Relaxed structures from a DFT study of interstitial Al at the 30° Shockley partial in Si (Fd-3m)

They can include metastable forms and reference structures, such as a clean host or a free molecule. Learned potentials proposed many of the starting structures, and made any amorphous part.

The defect in the dipole's cell (AlSi576, charge +1), relaxed in r2SCAN:
577
Lattice="20.5541 -18.8822 0.9265 19.5229 18.8822 -0.7957 0 0 15.3992" pbc="T T T"
Si 11.993 9.029 -0.319
Si 27.567 9.82 -0.268
Si 16.498 5.887 -0.152
Si 25.379 6.67 -0.174
Si 25.361 9.019 -0.184
Si 14.232 9.81 -0.204
Si 14.26 12.178 -0.184
Si 16.548 3.531 -0.086
Si 23.222 3.529 -0.071
Si 23.17 5.882 -0.125
Si 18.723 6.666 -0.124
Si 18.707 9.022 -0.14
Si 20.93 9.805 -0.135
Si 20.941 12.161 -0.107
Si 16.504 12.949 -0.116
Si 23.159 12.948 -0.132
Si 23.196 15.304 -0.067
Si 21.015 2.739 -0.047
Si 16.565 15.307 -0.042
Si 18.807 16.103 -0.017
Si 12.378 -0.412 0.14
Si 18.916 -0.399 0.079
Si 14.549 0.388 0.067
Si 21.122 0.385 0.057
Si 12.421 -2.78 0.266
Si 25.745 -2.753 0.261
Si 28.087 -6.663 0.406
Si 10.288 -6.036 0.435
Si 10.283 -3.728 0.436
Si 30.323 -5.843 0.506
Si 30.334 -3.452 0.46
Si 8.048 -6.729 0.553
Si 5.878 -2.772 0.669
Si 32.599 -2.71 0.826
Si 5.956 -0.392 0.845
Si 3.793 0.409 0.936
Si 39.572 -0.413 1.07
Si 37.386 0.395 1.128
Si 4.066 2.764 1.161
Si 6.334 3.529 1.243
Si 32.832 -0.366 1.268
Si 6.377 5.893 1.319
Si 33.116 3.606 1.432
Si 33.135 5.946 1.481
Si 8.626 6.646 1.518
Si 28.682 6.747 1.635
Si 28.68 9.079 1.642
Si 10.876 9.838 1.579
Si 9.186 -0.625 1.718
Si 10.949 2.693 1.681
Si 30.905 2.88 1.655
Si 13.136 5.878 1.68
Si 26.493 5.906 1.747
Si 15.358 9.027 1.733
Si 13.173 3.515 1.762
Si 26.526 3.554 1.808
Si 19.839 5.88 1.81
Si 15.367 6.666 1.757
Si 22.055 6.665 1.8
Si 22.036 9.017 1.787
Si 17.591 9.805 1.783
Si 24.251 9.8 1.75
Si 24.253 12.149 1.775
Si 17.612 12.164 1.81
Si 19.84 12.949 1.828
Si 17.676 2.743 1.862
Si 24.333 2.747 1.861
Si 19.892 3.526 1.867
Si 19.894 15.305 1.899
Si 22.118 16.104 1.883
Si 15.595 -0.4 2.04
Si 22.248 -0.404 1.988
Si 28.832 -0.383 1.954
Si 11.246 0.367 2.038
Si 17.799 0.391 2
Si 24.443 0.393 1.964
Si 17.976 -16.118 2.1
Si 20.198 -15.319 2.079
Si 20.172 -3.539 2.114
Si 15.724 -2.754 2.128
Si 22.388 -2.756 2.121
Si 20.243 -12.963 2.152
Si 15.823 -12.157 2.206
Si 22.472 -12.179 2.168
Si 15.822 -9.808 2.231
Si 22.486 -9.82 2.197
Si 18.038 -9.027 2.193
Si 24.719 -9.043 2.245
Si 18.013 -6.675 2.181
Si 24.706 -6.681 2.224
Si 13.57 -5.904 2.244
Si 20.23 -5.893 2.171
Si 13.526 -3.552 2.193
Si 26.896 -3.531 2.223
Si 26.937 -5.894 2.302
Si 9.17 -2.885 2.328
Si 29.12 -2.71 2.307
Si 30.896 0.616 2.266
Si 29.201 -9.853 2.402
Si 11.386 -9.06 2.352
Si 11.375 -6.723 2.373
Si 31.453 -6.662 2.464
Si 6.941 -5.955 2.497
Si 6.96 -3.617 2.545
Si 33.701 -5.904 2.656
Si 33.75 -3.538 2.731
Si 7.255 0.363 2.698
Si 36.02 -2.777 2.815
Si 2.735 -0.41 2.857
Si 0.551 0.398 2.908
Si 36.305 -0.425 3.036
Si 34.142 0.378 3.118
Si 7.477 2.704 3.152
Si 34.204 2.759 3.304
Si 32.028 6.719 3.424
Si 9.747 3.431 3.537
Si 29.787 3.723 3.544
Si 9.752 5.823 3.477
Si 29.787 6.032 3.549
Si 11.994 9.027 3.531
Si 11.988 6.646 3.578
Si 14.232 9.809 3.646
Si 27.571 9.831 3.589
Si 14.317 2.736 3.729
Si 27.651 2.771 3.719
Si 16.494 5.884 3.7
Si 23.172 5.887 3.726
Si 18.72 6.664 3.729
Si 25.38 6.682 3.677
Si 18.706 9.021 3.712
Si 25.363 9.031 3.667
Si 20.93 9.806 3.717
Si 14.258 12.176 3.665
Si 20.946 12.163 3.744
Si 16.5 12.948 3.737
Si 23.168 12.949 3.718
Si 27.691 0.403 3.845
Si 21.014 2.742 3.804
Si 16.543 3.526 3.768
Si 23.219 3.534 3.78
Si 16.559 15.306 3.811
Si 23.217 15.307 3.782
Si 18.797 16.102 3.837
Si 18.94 -0.398 3.921
Si 25.518 -0.402 3.918
Si 14.441 0.386 3.95
Si 21.137 0.389 3.903
Si 21.285 -16.116 3.996
Si 16.887 -15.314 4.043
Si 23.524 -15.322 4.022
Si 19.051 -2.751 4.029
Si 12.227 -0.428 4.048
Si 16.92 -12.958 4.111
Si 23.578 -12.963 4.096
Si 19.139 -12.172 4.085
Si 19.145 -9.816 4.114
Si 21.369 -9.035 4.119
Si 21.348 -6.679 4.104
Si 16.901 -5.893 4.106
Si 23.573 -5.901 4.132
Si 16.845 -3.541 4.053
Si 23.519 -3.545 4.068
Si 12.416 -2.774 4.124
Si 25.738 -2.748 4.108
Si 25.82 -12.189 4.161
Si 12.509 -9.832 4.245
Si 25.843 -9.822 4.183
Si 14.713 -9.028 4.165
Si 14.692 -6.679 4.157
Si 28.084 -9.042 4.299
Si 28.091 -6.663 4.252
Si 10.244 -5.911 4.294
Si 30.33 -5.844 4.348
Si 10.225 -3.552 4.301
Si 30.345 -3.456 4.288
Si 8.041 -6.711 4.41
Si 5.92 -2.796 4.516
Si 32.631 -2.738 4.65
Si 6.133 -0.433 4.64
Si 30.935 0.617 4.727
Si 3.925 0.389 4.75
Si 39.522 -0.413 4.946
Si 32.992 -0.407 5.001
Si 37.341 0.395 5.002
Si 4.085 2.753 5.004
Si 6.347 3.518 5.078
Si 33.137 3.616 5.247
Si 6.385 5.886 5.161
Si 33.143 5.953 5.322
Si 30.936 2.873 5.366
Si 8.631 6.644 5.364
Si 10.875 9.838 5.428
Si 10.922 2.679 5.546
Si 13.126 5.869 5.534
Si 28.681 6.747 5.497
Si 28.682 9.077 5.501
Si 13.157 3.501 5.617
Si 26.528 3.552 5.636
Si 26.493 5.905 5.594
Si 15.36 6.661 5.609
Si 15.355 9.024 5.584
Si 22.036 9.016 5.64
Si 17.589 9.803 5.634
Si 24.251 9.798 5.605
Si 24.25 12.145 5.633
Si 28.986 -0.361 5.693
Si 17.681 2.744 5.712
Si 24.333 2.747 5.708
Si 19.896 3.527 5.72
Si 19.842 5.881 5.661
Si 22.058 6.664 5.653
Si 17.611 12.163 5.66
Si 19.841 12.95 5.677
Si 19.896 15.308 5.745
Si 22.124 16.106 5.726
Si 17.826 0.392 5.831
Si 24.416 0.393 5.824
Si 17.964 -16.117 5.949
Si 20.19 -15.318 5.933
Si 15.63 -0.401 5.85
Si 22.228 -0.406 5.852
Si 20.239 -12.961 6.003
Si 15.829 -12.153 6.049
Si 22.468 -12.174 6.02
Si 22.487 -9.815 6.047
Si 18.039 -9.026 6.044
Si 18.012 -6.674 6.034
Si 20.229 -5.893 6.023
Si 13.533 -3.555 6.042
Si 20.17 -3.539 5.966
Si 15.73 -2.755 5.971
Si 22.384 -2.757 5.972
Si 11.09 0.348 5.988
Si 15.824 -9.805 6.08
Si 24.721 -9.036 6.095
Si 24.713 -6.673 6.071
Si 13.576 -5.907 6.086
Si 26.948 -5.882 6.146
Si 26.915 -3.514 6.063
Si 29.151 -2.692 6.132
Si 11.387 -9.064 6.173
Si 11.379 -6.728 6.173
Si 29.201 -9.856 6.25
Si 31.448 -6.662 6.312
Si 9.144 -2.875 6.308
Si 6.937 -5.961 6.364
Si 6.944 -3.624 6.43
Si 33.697 -5.912 6.51
Si 33.746 -3.549 6.581
Si 36.007 -2.775 6.668
Si 2.774 -0.406 6.663
Si 0.578 0.396 6.73
Si 7.095 0.393 6.652
Si 36.214 -0.414 6.904
Si 9.144 -0.623 6.963
Si 34.032 0.413 6.963
Si 7.449 2.723 7.022
Si 34.177 2.776 7.147
Si 29.823 3.606 7.328
Si 9.745 5.83 7.332
Si 32.028 6.724 7.264
Si 9.733 3.441 7.393
Si 29.817 5.948 7.371
Si 11.983 6.649 7.429
Si 11.992 9.03 7.382
Si 27.572 9.811 7.448
Si 27.654 2.77 7.546
Si 16.497 5.888 7.55
Si 25.383 6.669 7.529
Si 25.363 9.018 7.52
Si 14.232 9.81 7.498
Si 14.258 12.178 7.519
Si 27.788 0.417 7.595
Si 14.329 2.735 7.576
Si 16.548 3.532 7.616
Si 23.226 3.528 7.632
Si 23.173 5.881 7.58
Si 18.723 6.666 7.579
Si 18.706 9.022 7.562
Si 20.929 9.805 7.568
Si 20.94 12.162 7.596
Si 23.159 12.948 7.571
Si 16.5 12.952 7.586
Si 23.195 15.304 7.635
Si 25.594 -0.399 7.717
Si 21.018 2.739 7.657
Si 16.559 15.311 7.66
Si 18.801 16.105 7.685
Si 21.287 -16.117 7.84
Si 12.378 -0.413 7.842
Si 18.918 -0.399 7.787
Si 14.549 0.388 7.77
Si 21.125 0.385 7.769
Si 16.873 -15.316 7.892
Si 23.529 -15.325 7.863
Si 23.581 -12.966 7.94
Si 19.135 -12.173 7.936
Si 16.84 -3.537 7.906
Si 23.526 -3.54 7.913
Si 19.048 -2.752 7.881
Si 25.749 -2.747 7.946
Si 16.914 -12.959 7.959
Si 25.823 -12.195 8.006
Si 19.146 -9.817 7.964
Si 25.844 -9.826 8.03
Si 14.709 -9.031 8.014
Si 21.37 -9.034 7.969
Si 14.683 -6.681 8.009
Si 21.352 -6.677 7.953
Si 16.893 -5.891 7.958
Si 23.579 -5.897 7.98
Si 12.422 -2.78 7.967
Si 12.495 -9.814 8.093
Si 28.083 -9.044 8.147
Si 28.088 -6.664 8.099
Si 10.289 -6.038 8.137
Si 10.284 -3.729 8.138
Si 30.334 -3.453 8.132
Si 30.325 -5.844 8.199
Si 8.051 -6.735 8.264
Si 5.878 -2.773 8.373
Si 32.615 -2.753 8.501
Si 5.956 -0.392 8.548
Si 3.793 0.409 8.64
Si 39.536 -0.409 8.78
Si 37.336 0.394 8.837
Si 32.928 -0.419 8.856
Si 4.065 2.764 8.863
Si 6.333 3.529 8.943
Si 6.377 5.894 9.019
Si 33.124 3.613 9.105
Si 33.136 5.951 9.167
Si 8.626 6.647 9.218
Si 30.903 2.912 9.256
Si 28.712 6.688 9.334
Si 28.696 9.036 9.349
Si 10.874 9.84 9.279
Si 9.187 -0.626 9.418
Si 30.915 0.596 9.394
Si 10.949 2.693 9.381
Si 13.135 5.879 9.38
Si 26.507 5.893 9.444
Si 15.356 9.029 9.436
Si 13.172 3.516 9.462
Si 26.55 3.541 9.484
Si 19.84 5.879 9.512
Si 15.365 6.667 9.459
Si 22.057 6.663 9.502
Si 22.037 9.016 9.489
Si 17.589 9.807 9.483
Si 24.253 9.798 9.452
Si 24.255 12.147 9.476
Si 17.608 12.166 9.511
Si 19.838 12.951 9.529
Si 28.825 -0.4 9.557
Si 17.677 2.742 9.563
Si 24.353 2.741 9.558
Si 19.894 3.525 9.569
Si 19.889 15.308 9.6
Si 22.115 16.105 9.583
Si 15.595 -0.402 9.742
Si 22.283 -0.404 9.69
Si 11.246 0.367 9.738
Si 17.8 0.39 9.705
Si 24.495 0.389 9.653
Si 17.958 -16.119 9.795
Si 20.187 -15.322 9.78
Si 20.177 -3.537 9.814
Si 15.724 -2.756 9.829
Si 22.395 -2.756 9.819
Si 20.238 -12.964 9.851
Si 15.825 -12.157 9.9
Si 22.469 -12.18 9.868
Si 15.822 -9.808 9.928
Si 22.485 -9.821 9.897
Si 18.039 -9.027 9.892
Si 24.719 -9.042 9.943
Si 18.015 -6.674 9.88
Si 24.707 -6.679 9.921
Si 13.57 -5.908 9.944
Si 20.233 -5.891 9.87
Si 13.526 -3.555 9.893
Si 26.898 -3.529 9.911
Si 26.94 -5.893 9.996
Si 9.17 -2.885 10.029
Si 29.128 -2.717 9.986
Si 29.199 -9.852 10.102
Si 11.389 -9.069 10.051
Si 11.375 -6.73 10.073
Si 31.447 -6.658 10.163
Si 6.942 -5.956 10.201
Si 6.962 -3.618 10.247
Si 33.696 -5.905 10.363
Si 33.741 -3.537 10.437
Si 7.258 0.365 10.397
Si 36.006 -2.773 10.519
Si 2.725 -0.409 10.556
Si 0.538 0.398 10.607
Si 36.228 -0.413 10.761
Si 34.037 0.402 10.813
Si 7.478 2.706 10.851
Si 34.172 2.774 11.001
Si 32.039 6.706 11.123
Si 9.748 3.433 11.236
Si 29.827 3.616 11.246
Si 9.752 5.824 11.177
Si 11.992 9.03 11.232
Si 29.82 5.96 11.268
Si 11.987 6.649 11.278
Si 14.23 9.813 11.349
Si 27.58 9.813 11.285
Si 14.316 2.735 11.428
Si 27.654 2.766 11.417
Si 16.493 5.883 11.399
Si 23.179 5.881 11.424
Si 18.719 6.664 11.428
Si 25.389 6.672 11.373
Si 18.706 9.021 11.41
Si 25.368 9.023 11.366
Si 20.929 9.806 11.415
Si 14.254 12.183 11.373
Si 20.946 12.163 11.442
Si 23.168 12.95 11.416
Si 16.497 12.951 11.437
Si 27.78 0.403 11.526
Si 21.024 2.739 11.502
Si 16.542 3.525 11.467
Si 23.231 3.528 11.476
Si 16.551 15.31 11.513
Si 23.217 15.307 11.479
Si 18.791 16.104 11.537
Si 18.952 -0.399 11.62
Si 25.578 -0.412 11.621
Si 14.438 0.385 11.649
Si 21.156 0.387 11.6
Si 21.278 -16.116 11.695
Si 16.872 -15.318 11.744
Si 23.52 -15.322 11.721
Si 19.054 -2.753 11.728
Si 12.226 -0.43 11.747
Si 16.911 -12.96 11.811
Si 23.576 -12.963 11.795
Si 19.134 -12.175 11.785
Si 19.143 -9.818 11.814
Si 21.368 -9.035 11.818
Si 21.35 -6.678 11.804
Si 16.901 -5.895 11.806
Si 23.577 -5.9 11.832
Si 16.846 -3.542 11.753
Si 23.524 -3.543 11.766
Si 12.415 -2.776 11.823
Si 25.751 -2.758 11.807
Al 30.758 0.699 11.778
Si 25.818 -12.189 11.861
Si 12.508 -9.841 11.946
Si 25.842 -9.821 11.883
Si 14.713 -9.035 11.865
Si 14.691 -6.684 11.857
Si 28.082 -9.042 11.999
Si 28.086 -6.661 11.952
Si 10.245 -5.916 11.993
Si 10.225 -3.555 12
Si 30.328 -3.449 11.993
Si 8.046 -6.724 12.107
Si 30.323 -5.842 12.05
Si 5.919 -2.792 12.213
Si 6.135 -0.431 12.335
Si 32.607 -2.741 12.364
Si 3.928 0.391 12.443
Si 39.503 -0.41 12.644
Si 37.314 0.398 12.707
Si 4.085 2.755 12.701
Si 32.912 -0.404 12.766
Si 6.347 3.519 12.776
Si 6.386 5.888 12.86
Si 33.145 3.612 12.974
Si 33.138 5.953 13.034
Si 8.631 6.646 13.063
Si 10.874 9.843 13.128
Si 10.922 2.68 13.245
Si 30.946 2.866 13.22
Si 13.126 5.869 13.233
Si 28.696 6.716 13.199
Si 28.689 9.055 13.197
Si 13.157 3.501 13.316
Si 26.536 3.545 13.345
Si 26.498 5.898 13.294
Si 15.359 6.66 13.308
Si 22.059 6.663 13.347
Si 15.355 9.023 13.283
Si 22.036 9.015 13.335
Si 17.589 9.803 13.331
Si 24.251 9.796 13.3
Si 24.25 12.144 13.329
Si 17.682 2.743 13.408
Si 24.339 2.743 13.409
Si 19.898 3.526 13.414
Si 19.843 5.88 13.357
Si 17.612 12.162 13.357
Si 19.842 12.95 13.374
Si 19.897 15.307 13.441
Si 22.124 16.107 13.422
Si 15.63 -0.402 13.546
Si 22.252 -0.406 13.546
Si 28.952 -0.362 13.52
Si 17.826 0.391 13.524
Si 24.453 0.39 13.525
Si 20.183 -15.318 13.632
Si 17.954 -16.117 13.652
Si 20.235 -12.961 13.702
Si 22.466 -12.175 13.719
Si 22.485 -9.816 13.747
Si 18.038 -9.028 13.744
Si 18.012 -6.675 13.734
Si 20.229 -5.894 13.722
Si 13.533 -3.557 13.741
Si 20.172 -3.539 13.665
Si 15.73 -2.756 13.67
Si 22.389 -2.758 13.672
Si 11.089 0.348 13.687
Si 15.828 -12.158 13.755
Si 15.821 -9.809 13.782
Si 24.72 -9.037 13.796
Si 24.711 -6.673 13.773
Si 13.575 -5.91 13.785
Si 26.908 -3.517 13.772
Si 11.388 -9.07 13.874
Si 11.379 -6.733 13.872
Si 26.946 -5.885 13.851
Si 29.147 -2.709 13.86
Si 29.201 -9.853 13.95
Si 31.446 -6.655 14.017
Si 9.144 -2.874 14.006
Si 6.936 -5.959 14.054
Si 6.944 -3.622 14.124
Si 33.692 -5.896 14.216
Si 31.097 0.596 14.158
Si 33.733 -3.524 14.303
Si 7.095 0.394 14.348
Si 36.004 -2.771 14.374
Si 2.78 -0.406 14.353
Si 0.587 0.397 14.416
Si 36.219 -0.414 14.628
Si 9.143 -0.622 14.661
Si 34.023 0.404 14.746
Si 7.449 2.724 14.72
Si 34.177 2.778 14.877
Si 9.746 5.83 15.031
Si 32.027 6.724 14.981
Si 9.733 3.442 15.092
Si 29.791 3.627 15.144
Si 29.809 5.968 15.111
Si 11.984 6.649 15.128
Si 14.329 2.735 15.273
Si 27.628 2.773 15.277
Si 27.756 0.425 15.397
Si 21.29 -16.117 15.536
Si 25.572 -0.405 15.46
Si 16.877 -15.318 15.603
Si 23.531 -15.325 15.56
Si 23.581 -12.965 15.638
Si 19.135 -12.175 15.637
Si 16.839 -3.538 15.605
Si 23.522 -3.543 15.616
Si 19.047 -2.752 15.579
Si 16.913 -12.96 15.667
Si 25.824 -12.195 15.705
Si 19.145 -9.818 15.665
Si 25.844 -9.826 15.73
Si 14.708 -9.031 15.717
Si 21.369 -9.035 15.669
Si 14.682 -6.681 15.709
Si 21.35 -6.678 15.653
Si 16.893 -5.892 15.657
Si 23.576 -5.899 15.682
Si 12.494 -9.813 15.797
Si 28.083 -9.044 15.848
